Relaxed point defects in Mg2AgInS4 (Pmn21)

Each is one defect in a periodic cell, named by the atoms that it adds and removes. Nearby atoms may have rearranged, and its site needn't be the most stable one. Unless it was free, the lattice is the bulk crystal's, which may come from another functional.

Mg in place of one S atom (Ag6In6Mg13S23, charge -1, atomic moments summing to 0.6 μB), loosely relaxed in r2SCAN:
48
Lattice="0 6.9712 -6.6227 8.198 0 -6.6227 -8.198 -6.9712 -6.6227" pbc="T T T"
S 0.01 -1.113 -17.45
In -0.022 1.241 -16.26
S -0.032 -5.73 -14.178
S -1.749 -2.347 -14.235
S 1.906 -2.088 -14.078
S 6.114 4.677 -14.111
Mg -0.063 -0.435 -13.975
S 4.153 1.206 -13.994
Mg -2.053 -4.681 -13.352
In -3.799 -0.912 -13.128
Mg -2.517 2.498 -13
Mg 2.477 2.531 -12.938
Ag -0.287 -2.658 -12.086
In -0.046 1.027 -11.486
S -1.939 -4.505 -10.895
S 1.881 -4.495 -10.906
S 6.156 2.336 -10.876
S 4.159 5.722 -10.75
S 4.1 -1.263 -10.745
S -2.074 2.379 -10.678
S -4.142 -1.238 -10.559
S 1.975 2.413 -10.643
Ag -4.072 -5.728 -10.109
S -0.02 -1.143 -10.146
Mg 6.264 4.641 -10.102
Mg -6.235 -2.264 -10.001
Ag -4.282 1.244 -9.975
Ag 4.067 1.16 -9.898
Mg -2.148 -2.312 -9.751
Mg 2.086 -2.312 -9.839
Mg 2.091 4.714 -9.843
S -4.276 -5.51 -7.567
S 0.06 1.421 -7.629
S 2.118 -2.34 -7.386
S 2.406 4.729 -7.438
S -2.082 -2.309 -7.31
S 4.079 1.214 -7.344
Ag 0.18 5.724 -6.755
Mg -6.295 -4.527 -6.726
Mg -1.892 2.324 -6.728
Mg 1.978 2.419 -6.703
In -4.128 -1.125 -6.599
In 4.141 -1.127 -6.603
Ag 0.06 -0.812 -6.605
S 1.978 2.426 -4.226
S 0.051 -1.158 -4.049
In -0.007 1.224 -3.416
Mg -1.994 -2.289 -3.31
